Relaxed point defects in PdS (P42/m)

Each is one defect in a periodic cell, named by the atoms that it adds and removes. Nearby atoms may have rearranged, and its site needn't be the most stable one. Unless it was free, the lattice is the bulk crystal's, which may come from another functional.

One S vacancy (Pd32S31, charge +2), relaxed in r2SCAN:
63
Lattice="6.4745 6.4745 -6.6354 6.4745 -6.4745 -6.6354 -6.4745 6.4745 -6.6354" pbc="T T T"
Pd 6.44 6.405 -18.348
Pd 8.161 3.456 -16.607
S 2.008 5.244 -15.078
S 4.494 7.72 -15.078
S 7.723 1.995 -14.807
S 5.239 4.496 -14.784
Pd 3.057 1.738 -13.286
Pd 9.502 1.656 -13.291
Pd 6.493 3.243 -13.278
Pd 3.444 4.786 -13.271
Pd 3.035 8.14 -13.28
Pd 0.036 3.241 -13.147
S 7.728 1.982 -11.76
S 5.235 4.484 -11.765
S 1.252 8.463 -11.761
S -1.273 10.932 -11.786
S -1.27 4.51 -11.728
Pd 6.459 -0.002 -11.586
Pd 0 6.48 -11.607
S 8.458 -1.258 -11.462
S 1.952 -1.247 -11.524
S 10.995 1.241 -11.535
S 4.483 1.293 -11.504
S 1.956 5.146 -11.497
S 4.47 7.717 -11.465
Pd 9.726 0.02 -9.972
Pd 3.133 0.1 -10.031
Pd -1.6 3.004 -9.971
Pd 4.802 3.043 -9.972
Pd 8.147 3.436 -9.962
Pd 3.226 6.434 -9.967
Pd -1.672 9.534 -9.95
Pd 8.125 -3.025 -9.916
Pd 1.699 3.413 -9.906
S 2.011 -1.23 -8.464
S 4.461 1.248 -8.459
S 1.967 5.225 -8.458
S -4.473 5.219 -8.439
S -2.022 7.736 -8.449
S 4.474 7.695 -8.443
Pd 0.015 0.015 -8.293
Pd 6.475 -0.019 -8.293
Pd -0.02 6.469 -8.291
S 7.719 1.981 -8.163
S 5.222 4.487 -8.165
S 7.72 -4.457 -8.051
S 5.267 -2.035 -8.098
S 1.258 2.025 -8.107
S -1.248 4.463 -8.142
Pd 3.417 4.778 -6.658
Pd 3.448 -1.67 -6.641
Pd 3.031 1.681 -6.624
Pd -0.014 3.241 -6.598
Pd 6.468 3.228 -6.647
Pd -3.037 4.799 -6.642
S 1.25 1.998 -5.089
S -1.274 4.486 -5.084
Pd -0.004 0.005 -4.992
S 1.992 -1.25 -4.846
S 4.49 1.265 -4.83
Pd 3.234 0.003 -3.32
Pd -1.658 3.013 -3.284
Pd 0.016 0.013 -1.619

One S vacancy (Pd32S31, charge +1, atomic moments summing to 0.8 μB), relaxed in r2SCAN:
63
Lattice="6.4745 6.4745 -6.6354 6.4745 -6.4745 -6.6354 -6.4745 6.4745 -6.6354" pbc="T T T"
Pd 6.466 6.461 -18.345
Pd 8.146 3.468 -16.61
S 2.008 5.244 -15.082
S 4.493 7.718 -15.075
S 7.722 1.999 -14.81
S 5.238 4.492 -14.794
Pd 3.011 1.71 -13.267
Pd 9.498 1.662 -13.289
Pd 6.483 3.239 -13.281
Pd 3.444 4.784 -13.282
Pd 3.027 8.141 -13.281
Pd 0.047 3.219 -13.15
S 7.722 1.988 -11.759
S 5.232 4.482 -11.764
S 1.251 8.47 -11.761
S -1.257 10.963 -11.772
S -1.259 4.501 -11.721
Pd 6.458 0 -11.579
Pd 0.001 6.482 -11.604
S 8.458 -1.255 -11.467
S 1.969 -1.227 -11.522
S 4.47 1.285 -11.492
S 10.992 1.254 -11.53
S 1.962 5.157 -11.508
S 4.47 7.715 -11.47
Pd 9.726 0.018 -9.974
Pd 3.159 0.076 -10.003
Pd -1.598 3.001 -9.965
Pd 4.802 3.036 -9.965
Pd 8.146 3.444 -9.962
Pd 3.22 6.432 -9.972
Pd -1.671 9.529 -9.961
Pd 8.129 -3.027 -9.921
Pd 1.686 3.41 -9.947
S 1.965 5.208 -8.462
S 2.007 -1.236 -8.449
S 4.467 1.246 -8.447
S -4.474 5.223 -8.439
S -2.022 7.742 -8.431
S 4.467 7.698 -8.445
Pd 0.011 0.008 -8.296
Pd 6.476 -0.02 -8.276
Pd -0.016 6.474 -8.286
S 7.716 1.988 -8.164
S 5.221 4.488 -8.163
S 7.712 -4.462 -8.057
S 5.272 -2.046 -8.1
S 1.255 2.013 -8.133
S -1.246 4.464 -8.149
Pd 3.425 4.784 -6.656
Pd 3.459 -1.685 -6.635
Pd 3.027 1.679 -6.63
Pd -0.008 3.238 -6.612
Pd 6.469 3.24 -6.642
Pd -3.034 4.796 -6.645
S 1.247 1.995 -5.095
S -1.265 4.482 -5.094
Pd -0.002 0.001 -4.973
S 1.996 -1.248 -4.845
S 4.488 1.264 -4.838
Pd 3.239 0.007 -3.32
Pd -1.663 3.007 -3.292
Pd 0.01 0.015 -1.611

One Pd vacancy (Pd31S32, charge -2), relaxed in r2SCAN:
63
Lattice="6.4745 6.4745 -6.6354 6.4745 -6.4745 -6.6354 -6.4745 6.4745 -6.6354" pbc="T T T"
Pd 8.146 3.471 -16.605
S 1.984 5.21 -15.077
S 4.472 7.719 -15.071
Pd 6.463 6.457 -14.952
S 7.716 2.006 -14.812
S 5.215 4.461 -14.8
Pd 9.49 1.671 -13.277
Pd 0.047 3.188 -13.277
Pd 6.452 3.224 -13.276
Pd 3.431 4.8 -13.277
Pd 3.021 8.14 -13.277
S 1.291 1.973 -11.75
S -1.232 4.457 -11.769
S 5.212 4.461 -11.753
S 1.248 8.475 -11.76
S -1.248 10.971 -11.754
S 7.713 2.006 -11.741
Pd -0.014 0.041 -11.604
Pd 0.003 6.466 -11.628
Pd 6.46 6.457 -11.615
S 8.471 -1.271 -11.49
S 2.003 -1.213 -11.489
Pd 6.479 0.012 -11.528
S 4.518 1.254 -11.477
S 10.939 1.258 -11.472
S 1.982 5.208 -11.479
S 4.469 7.718 -11.482
Pd 8.078 -3.051 -9.954
Pd 3.257 0.013 -9.96
Pd 9.702 -0.013 -9.96
Pd -1.671 3.029 -9.953
Pd 1.606 3.421 -9.963
Pd -3.219 6.49 -9.957
Pd 3.225 6.461 -9.959
Pd -1.645 9.474 -9.978
Pd 4.829 2.998 -9.94
Pd 8.149 3.471 -9.949
S 1.996 -1.244 -8.442
S 4.486 1.239 -8.429
S 1.999 5.202 -8.428
S -4.469 5.261 -8.429
Pd 0.008 6.486 -8.379
S -1.952 7.729 -8.439
S 4.465 7.73 -8.447
Pd 6.479 -0.009 -8.284
S 7.768 -4.502 -8.168
S 1.228 1.975 -8.162
S 7.726 2 -8.159
S -1.242 4.493 -8.169
S 5.228 4.496 -8.165
S 5.244 -2.018 -8.15
Pd 3.457 -1.682 -6.641
Pd 3.027 1.66 -6.64
Pd -0.005 3.239 -6.641
Pd 6.476 3.253 -6.642
Pd -3.018 4.839 -6.639
Pd 3.462 4.808 -6.641
S 1.225 1.977 -5.119
S -1.244 4.493 -5.112
S 4.485 1.24 -4.852
S 1.994 -1.243 -4.841
Pd -1.676 3.028 -3.329
Pd -0.011 0.04 -1.693

One Pd vacancy (Pd31S32, charge -1, atomic moments summing to 0.8 μB), relaxed in r2SCAN:
63
Lattice="6.4745 6.4745 -6.6354 6.4745 -6.4745 -6.6354 -6.4745 6.4745 -6.6354" pbc="T T T"
Pd 8.147 3.464 -16.599
S 1.989 5.216 -15.081
S 4.473 7.717 -15.071
Pd 6.469 6.458 -14.95
S 7.707 2 -14.81
S 5.217 4.465 -14.799
Pd 9.485 1.666 -13.276
Pd 0.112 3.162 -13.277
Pd 6.449 3.222 -13.277
Pd 3.436 4.805 -13.277
Pd 3.02 8.145 -13.277
S -1.21 4.442 -11.778
S 5.214 4.464 -11.755
S 1.244 8.476 -11.761
S 1.255 1.976 -11.676
S 7.704 2.002 -11.743
S -1.253 10.98 -11.749
Pd -0.007 0.033 -11.59
Pd 6.458 0.014 -11.55
Pd 0.01 6.464 -11.636
Pd 6.466 6.457 -11.614
S 8.461 -1.253 -11.496
S 2.007 -1.224 -11.482
S 4.494 1.267 -11.467
S 10.937 1.256 -11.476
S 1.988 5.215 -11.474
S 4.471 7.715 -11.481
Pd 8.098 -3.037 -9.98
Pd 3.259 0.01 -9.95
Pd 9.699 -0.005 -9.962
Pd -1.672 3.022 -9.956
Pd 8.146 3.466 -9.953
Pd -3.216 6.485 -9.966
Pd 3.225 6.469 -9.954
Pd -1.647 9.479 -9.979
Pd 4.825 3.005 -9.936
Pd 1.626 3.436 -9.939
S -1.977 7.74 -8.45
S 2.003 -1.253 -8.434
S 4.492 1.241 -8.423
S 1.99 5.219 -8.423
S -4.465 5.251 -8.435
Pd -0.013 6.487 -8.369
S 4.464 7.731 -8.44
Pd 6.484 -0.011 -8.281
S 7.739 -4.498 -8.241
S 1.234 1.98 -8.15
S 7.72 2.001 -8.157
S -1.25 4.487 -8.17
S 5.224 4.507 -8.168
S 5.267 -2.034 -8.141
Pd 3.473 -1.698 -6.641
Pd 3.034 1.667 -6.64
Pd -0.013 3.237 -6.641
Pd 6.461 3.256 -6.641
Pd -3.022 4.827 -6.64
Pd 3.456 4.818 -6.64
S 1.23 1.979 -5.13
S -1.253 4.487 -5.112
S 4.492 1.241 -4.857
S 2.001 -1.252 -4.849
Pd -1.671 3.021 -3.326
Pd -0.004 0.036 -1.704

One interstitial Pd atom (Pd33S32, charge +2), loosely relaxed in r2SCAN:
65
Lattice="6.4745 6.4745 -6.6354 6.4745 -6.4745 -6.6354 -6.4745 6.4745 -6.6354" pbc="T T T"
Pd 6.474 6.469 -18.263
Pd 8.17 3.436 -16.599
Pd 3.293 6.45 -16.562
S 2.011 5.208 -15.054
S 4.51 7.742 -15.062
S 7.767 1.964 -14.828
S 5.263 4.477 -14.773
Pd 9.52 1.657 -13.271
Pd 2.81 1.867 -13.271
Pd 6.52 3.187 -13.253
Pd 3.474 4.828 -13.271
Pd 3.066 8.141 -13.269
Pd 0.057 9.698 -13.276
Pd 5.235 0.811 -13.152
S 5.252 4.496 -11.759
S 1.285 8.458 -11.755
S -1.181 10.945 -11.769
S 7.78 1.945 -11.691
S 1.071 2.053 -11.745
S -1.285 4.529 -11.738
Pd 0.009 6.487 -11.614
S 2.02 -1.248 -11.487
S 10.959 1.236 -11.466
S 2 5.222 -11.489
S 4.51 7.741 -11.477
S 8.666 -1.363 -11.431
Pd 6.739 -0.127 -11.351
S 4.087 1.488 -11.38
Pd 8.175 -3.066 -9.955
Pd -1.67 3.041 -9.953
Pd 1.662 3.441 -9.963
Pd 3.278 6.461 -9.979
Pd -1.674 9.546 -9.977
Pd 3.201 0.004 -9.931
Pd 4.767 3.103 -9.93
Pd 8.188 3.434 -9.938
S 2.101 5.17 -8.473
Pd 0.115 6.43 -8.544
S -2.174 7.837 -8.527
S 1.983 -1.276 -8.425
S 4.494 1.273 -8.426
S -4.442 5.233 -8.419
S 4.482 7.712 -8.443
Pd 0.014 -0.002 -8.289
Pd 6.496 0.015 -8.315
Pd 6.476 6.471 -8.3
S 7.572 -4.437 -8.191
S 5.189 -1.935 -8.188
S 1.256 1.988 -8.157
S 7.77 1.983 -8.151
S -1.165 4.496 -8.193
S 5.302 4.48 -8.148
Pd 6.365 -3.175 -6.653
Pd 3.428 -1.644 -6.637
Pd 3.033 1.663 -6.643
Pd 0.034 3.25 -6.638
Pd 3.516 4.759 -6.65
Pd -2.903 4.886 -6.628
S 1.26 1.982 -5.13
S -1.136 4.503 -5.064
Pd 0.016 0 -4.987
S 4.486 1.266 -4.856
S 1.985 -1.276 -4.845
Pd 3.206 0.002 -3.346
Pd -1.669 3.041 -3.321

One interstitial Pd atom (Pd33S32, charge +3, atomic moments summing to 0.9 μB), relaxed in r2SCAN:
65
Lattice="6.4745 6.4745 -6.6354 6.4745 -6.4745 -6.6354 -6.4745 6.4745 -6.6354" pbc="T T T"
Pd 6.468 6.477 -18.277
Pd 8.166 3.444 -16.599
Pd 3.264 6.462 -16.577
S 2.002 5.206 -15.055
S 4.494 7.742 -15.071
Pd 6.476 6.468 -14.94
S 7.763 1.971 -14.833
S 5.253 4.468 -14.772
Pd 9.512 1.662 -13.276
Pd 2.837 1.849 -13.262
Pd 3.467 4.829 -13.272
Pd 3.057 8.142 -13.27
Pd 0.043 9.704 -13.278
Pd 6.501 3.163 -13.247
Pd 5.278 0.748 -13.077
S 1.083 2.049 -11.756
S -1.278 4.523 -11.751
S 5.239 4.493 -11.76
S 1.276 8.466 -11.756
S -1.195 10.951 -11.77
S 7.791 1.959 -11.674
Pd 0.005 6.49 -11.609
S 2.014 -1.24 -11.487
S 10.957 1.245 -11.475
S 1.995 5.231 -11.491
S 4.505 7.748 -11.481
S 8.688 -1.387 -11.449
S 4.058 1.499 -11.371
Pd 6.791 -0.127 -11.261
Pd 8.188 -3.073 -9.969
Pd -1.675 3.042 -9.96
Pd 1.656 3.444 -9.972
Pd 3.27 6.471 -9.98
Pd -1.664 9.535 -9.98
Pd 3.194 0.004 -9.925
Pd 4.762 3.108 -9.931
Pd 8.197 3.448 -9.93
Pd 0.074 6.452 -8.55
S 2.078 5.182 -8.484
S -2.068 7.779 -8.541
S 1.975 -1.276 -8.418
S 4.49 1.276 -8.424
S -4.436 5.243 -8.411
S 4.482 7.718 -8.444
Pd 6.492 0.015 -8.297
S 7.608 -4.447 -8.206
S 5.186 -1.94 -8.188
S 1.244 1.986 -8.164
S -1.171 4.489 -8.192
S 5.302 4.491 -8.153
S 7.764 1.992 -8.147
Pd 6.39 -3.18 -6.668
Pd 3.499 4.766 -6.668
Pd 3.427 -1.65 -6.635
Pd 3.026 1.658 -6.646
Pd 0.036 3.253 -6.638
Pd -2.892 4.894 -6.621
S 1.254 1.975 -5.135
Pd 0.007 0.001 -4.997
S -1.114 4.513 -5.049
S 4.479 1.264 -4.862
S 1.982 -1.269 -4.843
Pd 3.211 0.002 -3.346
Pd -1.673 3.043 -3.322
Pd 0.008 0.007 -1.674

One interstitial Pd atom (Pd33S32, charge +1, atomic moments summing to 0.9 μB), relaxed in r2SCAN:
65
Lattice="6.4745 6.4745 -6.6354 6.4745 -6.4745 -6.6354 -6.4745 6.4745 -6.6354" pbc="T T T"
Pd 8.174 3.442 -16.599
Pd 3.293 6.447 -16.562
S 2.016 5.208 -15.051
S 4.506 7.743 -15.059
S 7.759 1.969 -14.835
S 5.261 4.475 -14.777
Pd 9.507 1.641 -13.268
Pd 6.512 3.193 -13.259
Pd 3.475 4.815 -13.268
Pd 3.059 8.139 -13.269
Pd 0.057 9.71 -13.277
Pd 5.262 0.751 -13.189
Pd 2.823 1.848 -13.243
S 5.255 4.491 -11.757
S 1.282 8.462 -11.757
S -1.19 10.96 -11.776
S 7.763 1.948 -11.69
S 1.099 2.05 -11.739
S -1.28 4.521 -11.744
Pd -0.004 0.008 -11.628
Pd 0.012 6.485 -11.621
S 2.016 -1.233 -11.483
S 10.952 1.24 -11.467
S 2.005 5.221 -11.485
S 4.503 7.738 -11.476
S 8.625 -1.341 -11.43
S 4.184 1.436 -11.37
Pd 6.675 -0.1 -11.286
Pd -1.675 3.04 -9.954
Pd 1.671 3.442 -9.957
Pd 3.276 6.458 -9.971
Pd -1.663 9.549 -9.991
Pd 8.184 -3.063 -9.949
Pd 3.19 0.012 -9.917
Pd 4.784 3.1 -9.923
Pd 8.185 3.439 -9.942
Pd 0.09 6.445 -8.614
S -2.094 7.796 -8.563
S 2.079 5.181 -8.462
S 1.981 -1.277 -8.419
S 4.491 1.275 -8.419
S -4.446 5.244 -8.426
S 4.481 7.716 -8.436
Pd 0.011 0 -8.292
Pd 6.493 0.012 -8.308
S 7.611 -4.446 -8.181
S 5.196 -1.947 -8.18
S 1.253 1.993 -8.153
S 7.765 1.987 -8.152
S -1.181 4.498 -8.197
S 5.291 4.491 -8.141
Pd 6.385 -3.188 -6.65
Pd 3.431 -1.65 -6.638
Pd 3.031 1.671 -6.642
Pd 0.03 3.257 -6.635
Pd 3.51 4.784 -6.642
Pd -2.933 4.88 -6.631
S 1.258 1.99 -5.126
S -1.159 4.504 -5.063
Pd 0.012 0.002 -4.992
S 1.98 -1.275 -4.852
S 4.487 1.269 -4.867
Pd 3.207 0.002 -3.362
Pd -1.67 3.038 -3.32
Pd 0.004 0.005 -1.663

S in place of one Pd atom (Pd31S33, charge +2), relaxed in r2SCAN:
64
Lattice="6.4745 6.4745 -6.6354 6.4745 -6.4745 -6.6354 -6.4745 6.4745 -6.6354" pbc="T T T"
Pd 8.137 3.436 -16.589
S 1.986 5.247 -15.063
S 4.491 7.728 -15.074
S 7.721 1.99 -14.792
S 5.237 4.506 -14.798
S 3.048 1.716 -13.264
Pd 9.499 1.66 -13.274
Pd 0.026 3.204 -13.275
Pd 6.46 3.236 -13.273
Pd 3.447 4.854 -13.276
Pd 3.037 8.155 -13.275
S 7.719 1.991 -11.752
S -1.237 4.472 -11.765
S 5.233 4.507 -11.751
S 1.244 8.469 -11.756
S -1.262 10.971 -11.757
S 1.235 1.985 -11.73
Pd 0.006 -0.007 -11.612
Pd 6.454 0 -11.639
Pd -0.01 6.481 -11.635
S 1.984 -1.279 -11.481
S 8.457 -1.243 -11.476
S 10.959 1.249 -11.479
S 1.985 5.244 -11.489
S 4.489 7.728 -11.474
S 4.497 1.259 -11.436
Pd 3.22 0.003 -9.981
Pd 9.709 0.006 -9.956
Pd -1.664 3.022 -9.961
Pd 4.812 3.045 -9.954
Pd 8.139 3.439 -9.958
Pd 1.698 3.454 -9.97
Pd 3.233 6.48 -9.959
Pd -1.664 9.521 -9.959
Pd 8.164 -3.017 -9.945
Pd -3.25 6.48 -9.93
S -1.967 7.734 -8.477
S 2.007 -1.257 -8.444
S 4.467 1.254 -8.44
S -4.487 5.199 -8.431
S 1.986 5.23 -8.439
S 4.485 7.722 -8.434
Pd 0.025 0.01 -8.311
Pd 6.463 0.009 -8.292
Pd -0.016 6.474 -8.289
Pd 6.48 6.468 -8.298
S 7.705 -4.488 -8.189
S 1.26 2.003 -8.163
S 7.721 1.993 -8.158
S -1.244 4.469 -8.161
S 5.213 4.495 -8.157
S 5.239 -2.002 -8.148
Pd 3.453 -1.684 -6.638
Pd 3.03 1.668 -6.637
Pd 0.008 3.238 -6.639
Pd 6.472 3.25 -6.64
Pd -3.037 4.756 -6.638
Pd 3.436 4.824 -6.64
S 1.256 2.004 -5.113
S -1.248 4.469 -5.117
Pd 0.022 0.01 -4.965
S 2.007 -1.255 -4.832
S 4.469 1.254 -4.836
Pd -1.671 3.022 -3.317

S in place of one Pd atom (Pd31S33, charge +1, atomic moments summing to 0.9 μB), relaxed in r2SCAN:
64
Lattice="6.4745 6.4745 -6.6354 6.4745 -6.4745 -6.6354 -6.4745 6.4745 -6.6354" pbc="T T T"
Pd 8.139 3.44 -16.589
S 1.99 5.241 -15.069
S 4.484 7.728 -15.078
S 7.722 1.993 -14.79
S 5.233 4.496 -14.798
S 3.036 1.693 -13.267
Pd 9.503 1.667 -13.275
Pd 0.023 3.209 -13.276
Pd 6.463 3.238 -13.274
Pd 3.447 4.847 -13.274
Pd 3.032 8.15 -13.275
S 7.719 1.993 -11.757
S -1.239 4.474 -11.767
S 5.231 4.498 -11.751
S 1.242 8.47 -11.759
S -1.26 10.973 -11.76
S 1.237 1.988 -11.732
Pd 0.002 0 -11.617
Pd 6.465 -0.001 -11.612
Pd -0.004 6.478 -11.622
S 1.989 -1.267 -11.476
S 8.463 -1.247 -11.481
S 10.956 1.251 -11.477
S 1.989 5.239 -11.482
S 4.483 7.729 -11.472
S 4.506 1.26 -11.424
Pd 8.147 -3.02 -9.952
Pd 3.235 -0.002 -9.966
Pd 9.706 0.006 -9.96
Pd -1.659 3.026 -9.961
Pd 8.138 3.441 -9.959
Pd 1.675 3.451 -9.963
Pd 3.232 6.48 -9.957
Pd -1.657 9.515 -9.971
Pd 4.815 3.041 -9.943
Pd -3.238 6.475 -9.947
S -1.96 7.733 -8.488
S 1.999 -1.253 -8.441
S 4.477 1.25 -8.431
S -4.483 5.21 -8.439
S 1.991 5.226 -8.435
S 4.481 7.726 -8.438
Pd 0.009 0.005 -8.319
Pd 6.47 0.003 -8.27
Pd -0.005 6.472 -8.28
S 7.711 -4.486 -8.188
S 1.253 1.996 -8.162
S 7.719 1.996 -8.156
S -1.245 4.472 -8.16
S 5.217 4.498 -8.155
S 5.236 -2.002 -8.147
Pd 3.449 -1.675 -6.638
Pd 3.03 1.667 -6.639
Pd 0.004 3.236 -6.641
Pd 6.473 3.254 -6.64
Pd -3.035 4.776 -6.64
Pd 3.44 4.819 -6.641
S 1.25 1.998 -5.117
S -1.247 4.473 -5.122
Pd 0.009 0.007 -4.967
S 1.998 -1.251 -4.836
S 4.476 1.251 -4.846
Pd -1.663 3.028 -3.319
Pd 0.001 0.001 -1.675

Pd in place of one S atom (Pd33S31, charge +2), loosely relaxed in r2SCAN:
64
Lattice="6.4745 6.4745 -6.6354 6.4745 -6.4745 -6.6354 -6.4745 6.4745 -6.6354" pbc="T T T"
Pd 6.372 6.299 -18.332
Pd 8.157 3.448 -16.605
Pd 3.251 6.496 -16.594
S 1.997 5.245 -15.066
S 4.498 7.726 -15.073
S 7.733 2.017 -14.792
S 5.226 4.482 -14.79
Pd 3.182 1.694 -13.367
Pd 9.513 1.671 -13.279
Pd 6.482 3.241 -13.271
Pd 3.435 4.796 -13.26
Pd 3.04 8.139 -13.28
Pd 0.023 3.261 -13.139
S 7.734 1.981 -11.754
S 5.225 4.487 -11.762
S 1.257 8.451 -11.763
S -1.319 10.844 -11.788
S -1.285 4.516 -11.737
Pd 6.478 -0.007 -11.564
Pd 0.005 6.47 -11.606
Pd 6.467 6.474 -11.632
S 1.938 -1.278 -11.536
S 10.997 1.226 -11.531
S 4.518 1.284 -11.51
Pd 1.491 1.755 -11.54
S 1.959 5.163 -11.462
S 4.479 7.726 -11.465
S 8.464 -1.268 -11.439
Pd 3.149 0.08 -10.047
Pd -1.582 3.005 -9.971
Pd 4.801 3.047 -9.97
Pd 8.159 3.433 -9.963
Pd -1.675 9.487 -9.962
Pd 8.13 -3.036 -9.894
Pd 3.242 6.467 -9.944
Pd 1.691 3.508 -9.785
S 2.001 -1.23 -8.473
S 4.451 1.255 -8.462
S -1.957 7.691 -8.516
S -4.464 5.215 -8.444
S 2.006 5.312 -8.375
S 4.496 7.723 -8.429
Pd 0.004 0.01 -8.304
Pd 6.467 -0.006 -8.301
Pd 0.016 6.487 -8.279
S 7.733 1.981 -8.169
S 5.219 4.486 -8.161
S 5.25 -2.006 -8.124
S 1.245 2.027 -8.076
S -1.224 4.469 -8.135
S 7.745 -4.468 -8.024
Pd 3.438 -1.664 -6.658
Pd 6.465 3.204 -6.653
Pd 3.024 1.674 -6.62
Pd -0.012 3.243 -6.573
Pd -3.031 4.802 -6.648
Pd 3.417 4.776 -6.627
S 1.254 1.989 -5.067
S -1.275 4.498 -5.076
S 1.978 -1.265 -4.861
S 4.49 1.237 -4.853
Pd 3.243 -0.026 -3.349
Pd -1.652 3.029 -3.289
Pd 0.022 0.009 -1.623

Pd in place of one S atom (Pd33S31, charge +1, atomic moments summing to 0.9 μB), relaxed in r2SCAN:
64
Lattice="6.4745 6.4745 -6.6354 6.4745 -6.4745 -6.6354 -6.4745 6.4745 -6.6354" pbc="T T T"
Pd 6.37 6.318 -18.305
Pd 8.151 3.455 -16.606
Pd 3.241 6.486 -16.583
S 1.992 5.238 -15.057
S 4.495 7.72 -15.065
S 7.733 2.02 -14.793
S 5.223 4.477 -14.796
Pd 3.16 1.683 -13.364
Pd 9.512 1.677 -13.275
Pd 6.476 3.242 -13.273
Pd 3.439 4.799 -13.259
Pd 3.034 8.14 -13.276
Pd 0.028 3.224 -13.2
S 7.726 1.986 -11.757
S 5.227 4.49 -11.76
S 1.254 8.453 -11.758
S -1.313 10.851 -11.778
S -1.248 4.48 -11.743
Pd 6.474 -0.003 -11.58
Pd 1.456 1.792 -11.551
Pd 0.011 6.462 -11.621
S 1.947 -1.264 -11.529
S 10.976 1.223 -11.508
S 4.503 1.279 -11.501
S 4.483 7.728 -11.468
S 8.462 -1.264 -11.44
S 1.984 5.191 -11.448
Pd 3.155 0.07 -10.025
Pd -1.587 2.996 -9.963
Pd 4.796 3.047 -9.967
Pd 8.146 3.437 -9.966
Pd -1.673 9.475 -9.968
Pd 8.138 -3.039 -9.903
Pd 3.25 6.482 -9.937
Pd 1.692 3.523 -9.795
S 2 -1.233 -8.459
S 4.453 1.255 -8.458
S -1.958 7.687 -8.506
S -4.468 5.213 -8.447
S 2.012 5.315 -8.371
S 4.503 7.736 -8.424
Pd 0.001 0.002 -8.29
Pd 6.465 -0.004 -8.309
Pd 0.019 6.491 -8.285
S 7.729 1.985 -8.167
S 5.219 4.485 -8.155
S 7.752 -4.48 -8.056
S 5.248 -2.003 -8.14
S 1.247 2.023 -8.091
S -1.225 4.472 -8.143
Pd -3.033 4.804 -6.652
Pd 3.458 -1.674 -6.65
Pd 3.024 1.671 -6.624
Pd -0.009 3.244 -6.588
Pd 6.462 3.204 -6.647
Pd 3.421 4.786 -6.621
S 1.253 1.991 -5.078
S -1.27 4.497 -5.091
Pd -0.001 0 -4.963
S 1.987 -1.265 -4.861
S 4.491 1.223 -4.857
Pd 3.246 -0.028 -3.348
Pd -1.656 3.033 -3.302
Pd 0.022 0.005 -1.607
